Relaxed structures from a DFT study of one Li atom on free-standing monolayer GaSe with one Se vacancy in the upper face

They can include metastable forms and reference structures, such as a clean host or a free molecule. Learned potentials proposed many of the starting structures, and made any amorphous part.

A slab (Ga32LiSe31, net moment 1 μB), relaxed in r2SCAN+rVV10:
64
Lattice="15.0029 0 0 -7.5014 12.9929 0 0 0 19" pbc="T T F"
Se -7.484 12.982 6.586
Se 3.761 0.024 6.771
Se 1.852 3.319 6.752
Se 5.628 3.262 6.84
Se -0.037 6.521 6.827
Se 3.721 6.512 6.831
Se 7.489 6.486 6.841
Se 5.551 9.728 6.753
Se 9.359 9.722 6.772
Se -1.898 9.756 6.801
Se 1.834 9.762 6.828
Se 7.512 0.02 6.874
Se 11.277 0.004 6.892
Se 9.387 3.24 6.868
Se 13.135 3.221 6.893
Se 11.238 6.474 6.874
Ga 1.82 1.109 7.834
Ga 7.448 10.861 7.835
Ga -3.784 10.845 7.909
Ga 13.256 1.006 7.994
Ga 5.603 1.09 7.974
Ga 9.404 1.083 8.043
Ga 3.724 4.337 7.962
Ga 7.509 4.325 8.01
Ga 11.263 4.304 8.043
Ga -0.002 4.36 7.999
Ga -1.899 7.606 7.994
Ga 1.837 7.599 7.985
Ga 5.606 7.597 7.962
Ga 9.358 7.594 7.975
Ga -0.037 10.831 7.994
Ga 3.722 10.811 8
Ga 1.495 1.226 10.266
Ga -3.842 10.88 10.329
Ga 7.183 11.088 10.266
Ga 13.722 0.734 10.405
Ga 5.612 1.136 10.41
Ga 3.731 4.348 10.392
Ga 7.525 4.317 10.444
Ga -0.032 4.374 10.436
Ga -1.926 7.628 10.426
Ga 1.823 7.608 10.419
Ga 5.6 7.588 10.393
Ga 9.322 7.566 10.411
Ga -0.068 10.845 10.426
Ga 3.694 10.832 10.437
Ga 9.468 1.074 10.473
Ga 11.305 4.255 10.473
Se 3.516 0.088 11.417
Se 9.181 9.907 11.416
Se -1.787 3.099 11.53
Se 3.921 12.99 11.531
Se 7.476 0.018 11.579
Se 9.393 3.238 11.634
Se 1.859 3.298 11.564
Se 5.605 3.273 11.584
Se -0.056 6.546 11.592
Se 3.717 6.515 11.55
Se 7.469 6.503 11.585
Se 11.222 6.509 11.579
Se 5.573 9.733 11.565
Se -1.999 9.815 11.565
Se 1.802 9.766 11.593
Li -6.221 12.257 12.414

A slab (Ga32LiSe31, net moment 1 μB), relaxed in r2SCAN+rVV10:
64
Lattice="15.0029 0 0 -7.5014 12.9929 0 0 0 19" pbc="T T F"
Se -0.001 0.072 6.377
Se 1.894 3.275 6.549
Se 5.635 3.254 6.623
Se 9.365 3.254 6.623
Se 13.105 3.274 6.553
Se -0.002 6.49 6.599
Se 3.756 6.506 6.619
Se 7.499 6.518 6.616
Se 11.243 6.506 6.619
Se -1.874 9.728 6.616
Se 1.87 9.728 6.616
Se -3.714 12.966 6.568
Se -0.001 12.978 6.627
Se 3.712 12.966 6.569
Se -5.646 9.795 6.662
Se 5.642 9.795 6.664
Ga 1.859 1.07 7.654
Ga 13.143 1.068 7.656
Ga -0.001 4.309 7.721
Ga 5.619 1.075 7.761
Ga 9.382 1.075 7.761
Ga 3.74 4.328 7.759
Ga 11.259 4.329 7.759
Ga 7.5 4.356 7.765
Ga -1.869 7.567 7.772
Ga 1.865 7.567 7.772
Ga 5.623 7.611 7.758
Ga 9.375 7.613 7.756
Ga -3.734 10.832 7.781
Ga -0.002 10.806 7.778
Ga 3.729 10.831 7.783
Ga 7.5 11.011 7.779
Ga 1.799 0.802 10.109
Ga 13.203 0.799 10.112
Ga -0.002 4.216 10.148
Ga 7.504 11.802 10.106
Ga 5.626 1.069 10.192
Ga 9.375 1.069 10.192
Ga 3.713 4.26 10.191
Ga 7.5 4.294 10.202
Ga 11.285 4.261 10.192
Ga -1.857 7.529 10.205
Ga 1.853 7.528 10.205
Ga 5.597 7.646 10.179
Ga 9.399 7.648 10.177
Ga -3.678 10.828 10.22
Ga -0.002 10.787 10.214
Ga 3.673 10.826 10.222
Se -5.706 9.89 11.224
Se 5.699 9.886 11.224
Se 1.831 3.044 11.266
Se 13.168 3.045 11.265
Se -0.003 6.386 11.342
Se 3.747 6.463 11.345
Se 7.499 6.543 11.34
Se 11.249 6.466 11.344
Se -0.001 12.97 11.35
Se 5.623 3.239 11.363
Se 9.376 3.238 11.364
Se -1.856 9.687 11.389
Se 1.85 9.686 11.391
Se -3.732 12.981 11.366
Se 3.73 12.979 11.367
Li 7.498 8.815 12.623

A slab (Ga32LiSe31, net moment 1 μB), relaxed in r2SCAN+rVV10:
64
Lattice="15.0029 0 0 -7.5014 12.9929 0 0 0 19" pbc="T T F"
Se -7.445 12.977 6.47
Se 1.877 3.308 6.648
Se -3.708 12.988 6.646
Se 5.644 3.253 6.728
Se -0.019 6.504 6.719
Se 3.743 6.511 6.724
Se 7.507 6.48 6.731
Se -1.89 9.739 6.706
Se 1.841 9.744 6.696
Se 5.601 9.736 6.684
Se 9.376 9.717 6.689
Se 7.521 0.004 6.75
Se 11.293 0.005 6.789
Se -1.849 3.215 6.768
Se 9.397 3.23 6.755
Se 11.25 6.462 6.768
Ga 1.871 1.091 7.721
Ga -3.767 10.838 7.836
Ga 7.5 10.889 7.764
Ga 13.286 1.007 7.87
Ga 5.617 1.079 7.87
Ga 9.4 1.071 7.916
Ga 0.018 4.342 7.889
Ga 3.747 4.331 7.854
Ga 7.519 4.318 7.898
Ga 11.281 4.289 7.926
Ga -1.883 7.586 7.889
Ga 1.852 7.589 7.871
Ga 5.63 7.589 7.851
Ga 9.373 7.58 7.887
Ga -0.024 10.819 7.879
Ga 3.724 10.798 7.855
Ga 13.936 0.779 10.227
Ga 1.621 1.184 10.175
Ga 7.331 11.112 10.214
Ga 5.535 1.09 10.304
Ga 9.353 1.086 10.348
Ga -0.003 4.348 10.326
Ga 3.748 4.33 10.286
Ga 7.526 4.311 10.333
Ga 5.623 7.507 10.281
Ga -1.914 7.601 10.32
Ga 1.831 7.591 10.307
Ga 9.339 7.618 10.319
Ga -0.071 10.825 10.314
Ga 3.662 10.811 10.276
Ga -3.845 10.879 10.263
Ga 11.321 4.231 10.356
Se 11.365 0.002 11.324
Se 3.536 0.064 11.368
Se -1.761 3.058 11.406
Se 5.584 9.733 11.4
Se 9.217 9.881 11.372
Se 9.395 3.228 11.525
Se 1.886 3.274 11.458
Se 5.616 3.253 11.464
Se -0.037 6.519 11.482
Se 3.727 6.504 11.453
Se 7.492 6.491 11.487
Se 11.233 6.481 11.461
Se 1.81 9.749 11.481
Se -1.979 9.784 11.459
Se -0.066 12.99 11.473
Li 5.767 11.988 12.53

A slab (Ga32LiSe31, net moment 1 μB), relaxed in r2SCAN+rVV10:
64
Lattice="15.0029 0 0 -7.5014 12.9929 0 0 0 19" pbc="T T F"
Li -0.042 2.207 6.434
Se -7.447 12.959 7.608
Se 3.772 0.011 7.747
Se -5.611 9.717 7.709
Se 5.577 9.719 7.7
Se 7.528 0.012 7.815
Se 5.641 3.244 7.772
Se 9.399 3.229 7.79
Se 1.859 3.278 7.803
Se -0.016 6.502 7.785
Se 3.734 6.5 7.769
Se 7.506 6.48 7.765
Se 11.259 6.479 7.796
Se -1.883 9.751 7.762
Se 1.857 9.751 7.771
Se 3.801 12.989 7.834
Se -1.846 3.211 7.924
Ga 1.875 1.043 8.939
Ga 5.627 1.077 8.949
Ga 7.521 4.322 8.939
Ga 3.807 4.359 8.938
Ga 1.858 7.597 8.942
Ga 5.629 7.584 8.906
Ga 9.371 7.587 8.924
Ga -3.767 10.831 8.905
Ga -0.014 10.825 8.947
Ga 7.482 10.754 8.866
Ga 13.238 0.956 9.041
Ga 9.418 1.071 8.987
Ga 11.206 4.348 9
Ga 0.018 4.396 9.041
Ga -1.883 7.603 8.951
Ga 3.745 10.799 8.953
Ga 5.627 7.586 11.338
Ga -3.848 10.884 11.334
Ga 7.285 11.084 11.317
Ga 13.808 0.682 11.416
Ga 1.514 1.128 11.383
Ga 5.555 1.086 11.381
Ga 9.49 1.058 11.418
Ga 3.738 4.324 11.372
Ga 7.534 4.311 11.373
Ga 11.324 4.266 11.431
Ga -1.907 7.625 11.385
Ga 1.844 7.607 11.378
Ga 9.334 7.639 11.358
Ga -0.044 10.841 11.378
Ga 3.736 10.827 11.39
Ga -0.012 4.374 11.468
Se 9.22 9.879 12.426
Se 7.494 0.017 12.51
Se 3.553 0.059 12.453
Se -1.792 3.103 12.483
Se 5.626 3.258 12.517
Se 3.74 6.508 12.49
Se 7.493 6.494 12.502
Se 11.228 6.513 12.506
Se 5.602 9.723 12.517
Se -1.965 9.805 12.513
Se 1.835 9.766 12.534
Se 3.95 12.984 12.479
Se 9.406 3.234 12.556
Se 1.878 3.283 12.556
Se -0.033 6.562 12.566

A slab (Ga32LiSe31, net moment 1 μB), relaxed in r2SCAN+rVV10:
64
Lattice="15.0029 0 0 -7.5014 12.9929 0 0 0 19" pbc="T T F"
Li 7.503 10.748 6.36
Se -7.452 12.932 7.701
Se 3.796 0.004 7.76
Se 1.872 3.295 7.759
Se 5.644 3.252 7.824
Se -0.016 6.505 7.829
Se 3.75 6.515 7.837
Se 7.508 6.474 7.836
Se -1.892 9.746 7.817
Se 1.866 9.751 7.829
Se 7.529 0.007 7.852
Se -1.847 3.197 7.892
Se 9.405 3.231 7.852
Se 11.251 6.469 7.875
Se 9.35 9.732 7.887
Se 5.631 9.753 7.882
Se 3.785 12.99 7.887
Ga 1.914 1.11 8.905
Ga 5.636 1.085 8.983
Ga 9.401 1.079 9.038
Ga 0.019 4.341 9.009
Ga 3.747 4.325 8.964
Ga 7.524 4.3 9.004
Ga 11.281 4.289 9.04
Ga 5.64 7.544 9.005
Ga 9.369 7.531 9.028
Ga -1.878 7.589 9.006
Ga 1.855 7.587 8.994
Ga -0.016 10.827 8.994
Ga 3.703 10.84 9.042
Ga -3.728 10.873 8.979
Ga 13.218 1.011 9.061
Ga 7.494 10.875 9.159
Ga 5.556 1.087 11.417
Ga 1.552 1.152 11.353
Ga -0.004 4.346 11.445
Ga 3.744 4.324 11.395
Ga 7.535 4.309 11.438
Ga -1.908 7.61 11.436
Ga 1.838 7.593 11.427
Ga 5.627 7.59 11.438
Ga -0.053 10.836 11.427
Ga -3.85 10.886 11.41
Ga 13.774 0.723 11.455
Ga 9.464 1.055 11.47
Ga 11.322 4.245 11.471
Ga 9.333 7.637 11.463
Ga 3.719 10.824 11.482
Ga 7.269 11.166 11.586
Se 3.553 0.074 12.486
Se -1.77 3.084 12.531
Se 3.732 6.497 12.549
Se 9.241 9.878 12.543
Se 3.913 12.99 12.536
Se 7.476 0.01 12.56
Se 9.404 3.227 12.617
Se 1.88 3.276 12.575
Se 5.622 3.253 12.562
Se -0.036 6.524 12.59
Se 7.491 6.487 12.591
Se 11.236 6.493 12.57
Se 5.563 9.714 12.64
Se -1.966 9.794 12.566
Se 1.813 9.751 12.593

A slab (Ga32LiSe31, net moment 1 μB), relaxed in r2SCAN+rVV10:
64
Lattice="15.0029 0 0 -7.5014 12.9929 0 0 0 19" pbc="T T F"
Li 5.538 11.86 6.417
Se 7.448 12.965 7.635
Se 7.467 0.004 7.83
Se 11.226 0.003 7.832
Se 5.596 3.232 7.819
Se -1.872 3.288 7.755
Se 9.361 3.255 7.797
Se -3.743 6.502 7.807
Se 0.015 6.509 7.802
Se 3.737 6.467 7.829
Se 7.498 6.481 7.798
Se -5.591 9.73 7.754
Se 5.614 9.722 7.832
Se -1.86 9.753 7.8
Se 1.887 9.753 7.802
Se 1.846 3.214 7.856
Se -3.798 12.987 7.855
Ga 13.166 1.131 8.949
Ga 7.559 10.837 8.949
Ga 1.801 1.041 9.04
Ga 5.579 1.079 9.005
Ga 9.308 1.118 8.983
Ga 3.723 4.295 9.006
Ga 7.473 4.315 8.969
Ga 11.258 4.33 8.95
Ga -0.016 4.352 8.988
Ga 5.621 7.504 8.984
Ga -1.86 7.591 8.964
Ga 1.873 7.588 8.981
Ga 9.378 7.587 8.95
Ga -3.743 10.805 8.987
Ga 0.004 10.822 8.98
Ga 3.725 10.814 9.015
Ga 1.197 0.689 11.416
Ga 5.52 1.061 11.436
Ga 9.449 1.089 11.417
Ga 13.488 1.15 11.395
Ga 3.678 4.255 11.438
Ga 7.463 4.31 11.403
Ga 11.262 4.327 11.381
Ga 0.005 4.354 11.425
Ga -1.844 7.6 11.399
Ga 1.904 7.617 11.414
Ga 5.665 7.641 11.419
Ga 9.378 7.591 11.381
Ga -3.73 10.822 11.424
Ga 0.045 10.836 11.414
Ga 3.837 10.878 11.431
Ga 7.738 11.102 11.395
Se 7.513 0.016 12.535
Se 11.45 0.075 12.481
Se 1.777 3.091 12.488
Se 9.375 3.259 12.541
Se -3.738 6.504 12.52
Se 3.769 6.503 12.537
Se 7.509 6.491 12.541
Se 5.787 9.879 12.482
Se -3.942 12.988 12.487
Se 5.593 3.231 12.583
Se -1.877 3.293 12.574
Se 0.032 6.534 12.565
Se -5.589 9.722 12.575
Se -1.83 9.759 12.567
Se 1.949 9.79 12.57

A slab (Ga32LiSe31, net moment 1 μB), relaxed in r2SCAN+rVV10:
64
Lattice="15.0029 0 0 -7.5014 12.9929 0 0 0 19" pbc="T T F"
Se -7.359 12.963 6.877
Se -3.654 12.975 7.042
Se -1.826 3.256 7.139
Se 1.909 3.331 7.067
Se 7.54 0.001 7.245
Se 9.384 3.216 7.242
Se 5.658 3.265 7.172
Se -0.002 6.525 7.151
Se 3.759 6.547 7.175
Se 7.499 6.504 7.189
Se 11.25 6.452 7.222
Se -1.876 9.733 7.169
Se 9.376 9.714 7.155
Se 1.865 9.775 7.236
Se 5.572 9.778 7.204
Se 11.308 0.036 7.371
Ga 1.963 1.111 8.123
Ga 13.476 1.095 8.24
Ga 7.51 10.895 8.239
Ga 5.616 1.092 8.319
Ga 0.039 4.359 8.305
Ga 3.768 4.363 8.292
Ga -1.875 7.574 8.342
Ga 1.859 7.581 8.346
Ga 5.634 7.607 8.349
Ga -3.755 10.844 8.278
Ga 7.511 4.348 8.364
Ga 11.294 4.275 8.368
Ga 9.376 7.572 8.353
Ga -0.035 10.817 8.384
Ga 9.329 1.108 8.481
Ga 3.724 10.791 8.462
Li 11.669 0.32 9.845
Ga 14.229 0.78 10.641
Ga 1.749 1.207 10.57
Ga 5.498 1.097 10.749
Ga -0.015 4.303 10.743
Ga 3.771 4.376 10.723
Ga -3.858 10.868 10.705
Ga 7.294 11.096 10.695
Ga 11.326 4.176 10.8
Ga 7.516 4.341 10.796
Ga 1.806 7.542 10.777
Ga -1.922 7.563 10.772
Ga 5.62 7.624 10.78
Ga 9.33 7.606 10.783
Ga -0.112 10.801 10.815
Ga 3.61 10.797 10.936
Ga 9.272 1.028 10.965
Se 3.532 0.054 11.826
Se 13.263 2.948 11.804
Se 9.209 9.884 11.816
Se 1.909 3.281 11.863
Se 5.609 3.262 11.907
Se 11.231 6.431 11.898
Se -0.063 6.452 11.931
Se 3.735 6.526 11.914
Se -2.023 9.742 11.918
Se 5.603 9.798 11.943
Se 9.375 3.249 11.99
Se 7.476 6.516 11.951
Se 1.731 9.664 11.988
Se -0.19 12.971 11.973
Se 3.598 12.908 12.123

A slab (Ga32LiSe31, net moment 1 μB), relaxed in r2SCAN+rVV10:
64
Lattice="15.0029 0 0 -7.5014 12.9929 0 0 0 19" pbc="T T F"
Se -5.548 9.669 7.035
Se 5.546 9.668 7.035
Se 7.496 12.897 7.127
Se 3.744 0.01 7.182
Se 7.498 0.019 7.21
Se 11.252 0.011 7.176
Se 5.613 3.233 7.184
Se 9.385 3.233 7.185
Se -1.849 3.262 7.166
Se 1.845 3.259 7.173
Se -3.725 6.466 7.162
Se -0.001 6.521 7.175
Se 3.721 6.466 7.161
Se 7.499 6.466 7.162
Se -1.877 9.767 7.175
Se 1.875 9.768 7.172
Ga 7.5 10.555 8.193
Ga 1.883 1.105 8.34
Ga 13.109 1.111 8.338
Ga 3.734 4.315 8.334
Ga 7.499 4.307 8.333
Ga 11.266 4.315 8.332
Ga -1.88 7.598 8.326
Ga 1.877 7.6 8.326
Ga 5.605 7.555 8.289
Ga 9.393 7.556 8.289
Ga -3.781 10.82 8.313
Ga 0 10.836 8.343
Ga 3.778 10.823 8.308
Ga 5.609 1.078 8.365
Ga 9.388 1.077 8.363
Ga -0.003 4.367 8.355
Li 7.496 12.801 9.528
Ga 5.623 7.561 10.725
Ga 9.376 7.562 10.724
Ga 7.504 10.671 10.708
Ga -3.83 10.865 10.75
Ga 3.829 10.866 10.745
Ga 5.536 1.08 10.8
Ga 9.462 1.08 10.797
Ga 3.735 4.329 10.764
Ga 7.499 4.293 10.763
Ga 11.265 4.329 10.762
Ga -0.002 4.442 10.794
Ga -1.893 7.64 10.757
Ga 1.892 7.641 10.757
Ga 0.001 10.862 10.769
Ga 1.497 1.171 10.861
Ga 13.501 1.18 10.862
Se 3.531 0.044 11.881
Se 7.5 0.027 11.92
Se 11.47 0.045 11.877
Se 5.603 3.249 11.938
Se 9.397 3.249 11.936
Se -3.747 6.503 11.901
Se 3.743 6.504 11.903
Se 7.5 6.476 11.879
Se 0 6.606 11.931
Se 5.638 9.7 11.922
Se 9.365 9.697 11.927
Se -1.915 9.815 11.901
Se 1.917 9.816 11.901
Se -1.845 3.327 11.966
Se 1.841 3.321 11.962

A slab (Ga32LiSe31, net moment 1 μB), relaxed in r2SCAN+rVV10:
64
Lattice="15.0029 0 0 -7.5014 12.9929 0 0 0 19" pbc="T T F"
Se 7.337 12.939 6.878
Se 3.632 12.952 7.042
Se 1.804 3.234 7.138
Se 13.072 3.308 7.065
Se 5.596 3.194 7.241
Se 9.322 3.242 7.171
Se 3.73 6.429 7.221
Se -0.021 6.503 7.151
Se 7.481 6.481 7.189
Se 11.222 6.524 7.173
Se 1.853 9.711 7.168
Se 5.604 9.691 7.154
Se -5.596 9.755 7.203
Se -1.889 9.752 7.236
Se -0.061 12.971 7.244
Se 3.672 0.013 7.367
Ga 13.017 1.089 8.122
Ga 1.505 1.073 8.239
Ga 7.469 10.871 8.241
Ga 9.364 1.069 8.318
Ga -0.062 4.336 8.304
Ga 11.212 4.34 8.291
Ga -1.882 7.558 8.346
Ga 1.852 7.552 8.341
Ga 9.347 7.584 8.348
Ga 3.732 10.821 8.278
Ga 3.686 4.253 8.368
Ga 7.469 4.325 8.363
Ga 5.603 7.55 8.352
Ga 0.012 10.794 8.384
Ga 5.65 1.085 8.479
Ga -3.748 10.769 8.46
Li 3.312 0.289 9.84
Ga 0.755 0.755 10.642
Ga 13.232 1.185 10.57
Ga 9.482 1.074 10.748
Ga -0.009 4.281 10.743
Ga 11.209 4.352 10.722
Ga 3.834 10.846 10.706
Ga 7.684 11.072 10.697
Ga 3.654 4.152 10.8
Ga 7.464 4.318 10.795
Ga -1.83 7.52 10.777
Ga 1.899 7.541 10.771
Ga 5.649 7.583 10.782
Ga 9.36 7.6 10.779
Ga 0.087 10.778 10.814
Ga -3.636 10.774 10.934
Ga 5.707 1.005 10.964
Se 11.448 0.032 11.825
Se 1.716 2.927 11.804
Se 5.769 9.861 11.817
Se 9.371 3.239 11.906
Se 13.071 3.258 11.863
Se 0.04 6.43 11.93
Se 3.749 6.408 11.898
Se 7.503 6.493 11.95
Se 11.245 6.502 11.914
Se 1.999 9.72 11.918
Se -5.627 9.774 11.943
Se 5.605 3.226 11.99
Se -1.756 9.643 11.987
Se 0.166 12.948 11.972
Se -3.624 12.886 12.122

A slab (Ga32LiSe31, net moment 1 μB), relaxed in r2SCAN+rVV10:
64
Lattice="15.0029 0 0 -7.5014 12.9929 0 0 0 19" pbc="T T F"
Se 0.025 0.181 6.877
Se 1.888 3.383 7.041
Se 3.82 0.03 7.065
Se -5.614 9.826 7.138
Se 7.53 0.024 7.174
Se 5.637 3.31 7.171
Se 9.362 3.285 7.189
Se 13.082 3.306 7.154
Se -0.029 6.545 7.168
Se 3.751 6.572 7.245
Se 7.458 6.561 7.241
Se 11.193 6.56 7.221
Se -1.871 9.771 7.15
Se 1.878 9.764 7.237
Se 3.734 12.972 7.202
Se 5.666 9.817 7.372
Ga 1.925 1.187 8.122
Ga 13.17 1.1 8.239
Ga 7.667 11.166 8.239
Ga 5.643 1.124 8.291
Ga 9.386 1.117 8.348
Ga -0.007 4.361 8.278
Ga 3.734 4.36 8.318
Ga -1.899 7.625 8.341
Ga -3.726 10.89 8.304
Ga -0.026 10.855 8.346
Ga 7.502 4.373 8.363
Ga 11.227 4.377 8.352
Ga 1.829 7.597 8.385
Ga 9.33 7.686 8.368
Ga 5.605 7.567 8.481
Ga 3.687 10.866 8.462
Li 6.094 9.989 9.845
Ga 1.901 0.953 10.569
Ga 7.77 11.975 10.641
Ga 13.236 0.813 10.695
Ga 5.655 1.121 10.722
Ga -0.036 4.26 10.705
Ga 3.679 4.255 10.748
Ga -3.801 10.871 10.742
Ga 9.393 1.097 10.779
Ga 11.233 4.32 10.782
Ga 7.498 4.381 10.795
Ga 1.778 7.539 10.815
Ga -1.932 7.589 10.771
Ga 9.259 7.763 10.799
Ga -0.086 10.828 10.777
Ga 3.636 10.765 10.936
Ga 5.506 7.558 10.965
Se 1.793 3.073 11.826
Se 13.146 3.076 11.816
Se 9.166 10.054 11.803
Se 7.499 0.014 11.913
Se 3.777 0.055 11.862
Se 5.61 3.269 11.905
Se 9.362 3.259 11.95
Se -0.095 6.413 11.918
Se 11.165 6.554 11.898
Se -1.965 9.755 11.93
Se 3.766 12.99 11.945
Se 3.617 6.385 11.973
Se 7.482 6.537 11.99
Se 1.716 9.703 11.987
Se 5.458 9.696 12.123

A slab (Ga32LiSe31, net moment 1 μB), relaxed in r2SCAN+rVV10:
64
Lattice="15.0029 0 0 -7.5014 12.9929 0 0 0 19" pbc="T T F"
Se 0.012 0.057 6.823
Se -5.556 9.724 6.867
Se 5.579 9.725 6.869
Se 3.735 0.049 7.049
Se 11.291 0.048 7.048
Se -1.847 3.294 7.022
Se 1.87 3.294 7.021
Se 5.631 3.267 7.049
Se 9.394 3.267 7.049
Se -3.73 6.513 7.049
Se 0.012 6.557 7.017
Se -1.856 9.787 7.018
Se 1.879 9.788 7.017
Se 7.513 0.045 7.068
Se 3.755 6.514 7.05
Se 7.514 6.5 7.068
Ga 7.514 10.87 7.882
Ga -3.766 10.844 8.13
Ga 3.789 10.844 8.131
Ga 1.806 1.11 8.168
Ga 5.614 1.107 8.213
Ga 9.412 1.106 8.213
Ga 13.22 1.109 8.167
Ga 3.745 4.347 8.196
Ga 7.513 4.326 8.214
Ga 11.28 4.347 8.195
Ga 0.011 4.399 8.183
Ga -1.862 7.623 8.185
Ga 1.886 7.624 8.184
Ga 5.648 7.639 8.17
Ga 9.38 7.639 8.169
Ga 0.012 10.86 8.193
Ga 7.514 9.803 10.04
Ga 1.435 1.054 10.602
Ga 5.559 1.102 10.645
Ga 9.468 1.102 10.645
Ga 13.591 1.053 10.602
Ga 3.727 4.317 10.625
Ga 7.513 4.288 10.645
Ga 11.3 4.317 10.624
Ga 0.012 4.428 10.619
Ga -1.867 7.642 10.618
Ga 1.891 7.643 10.617
Ga 5.648 7.555 10.614
Ga 9.379 7.555 10.613
Ga -3.787 10.88 10.562
Ga 0.012 10.87 10.621
Ga 3.808 10.88 10.563
Se 3.531 0.044 11.687
Se 11.495 0.044 11.688
Se -1.801 3.238 11.747
Se 1.825 3.239 11.748
Se 7.513 0.037 11.774
Se 5.606 3.255 11.81
Se 9.42 3.255 11.811
Se -3.713 6.505 11.779
Se 3.736 6.505 11.779
Se 7.514 6.474 11.782
Se 0.012 6.586 11.791
Se -5.653 9.811 11.756
Se -1.903 9.823 11.757
Se 1.926 9.823 11.758
Se 5.677 9.811 11.754
Li 7.516 11.741 12.177

A slab (Ga32LiSe31, net moment 1 μB), relaxed in r2SCAN+rVV10:
64
Lattice="15.0029 0 0 -7.5014 12.9929 0 0 0 19" pbc="T T F"
Se 0.04 0.177 6.983
Se 3.833 0.003 7.142
Se 11.251 0.001 7.147
Se -1.867 3.354 7.123
Se 1.946 3.356 7.121
Se 7.542 0.022 7.195
Se 5.678 3.295 7.209
Se 9.405 3.294 7.21
Se 0.039 6.547 7.203
Se -3.746 6.571 7.246
Se 3.824 6.571 7.246
Se -1.84 9.766 7.207
Se 1.921 9.766 7.21
Se 7.54 6.562 7.287
Se -5.624 9.817 7.332
Se 5.704 9.817 7.34
Ga 1.959 1.164 8.211
Ga 13.125 1.163 8.216
Ga 5.668 1.113 8.341
Ga 9.415 1.113 8.343
Ga 0.04 4.365 8.305
Ga 7.543 11.136 8.328
Ga 3.801 4.382 8.358
Ga 7.541 4.372 8.393
Ga 11.281 4.382 8.358
Ga -1.836 7.615 8.383
Ga 1.914 7.614 8.385
Ga 0.039 10.847 8.362
Ga -3.682 10.873 8.401
Ga 3.762 10.872 8.407
Ga 5.671 7.618 8.481
Ga 9.409 7.621 8.477
Li 7.531 9.637 10.467
Ga 7.547 12.327 10.574
Ga 1.976 0.985 10.674
Ga 13.11 0.981 10.679
Ga 0.039 4.279 10.732
Ga 5.676 1.099 10.773
Ga 9.408 1.098 10.776
Ga 3.771 4.301 10.79
Ga 11.31 4.302 10.791
Ga 7.541 4.375 10.823
Ga -1.82 7.576 10.816
Ga 1.896 7.575 10.818
Ga -3.705 10.808 10.829
Ga 0.038 10.818 10.794
Ga 3.782 10.804 10.835
Ga 5.593 7.606 10.931
Ga 9.483 7.611 10.927
Se 3.808 0.014 11.941
Se 7.541 0.006 11.934
Se 11.275 0.013 11.945
Se -1.798 3.124 11.874
Se 1.876 3.124 11.873
Se 5.662 3.256 11.949
Se 9.419 3.256 11.95
Se 0.037 6.428 11.938
Se -3.659 6.449 11.999
Se 3.732 6.445 12.002
Se 7.541 6.523 12.017
Se -1.811 9.738 11.974
Se 1.884 9.736 11.976
Se -5.568 9.814 11.982
Se 5.637 9.804 11.991
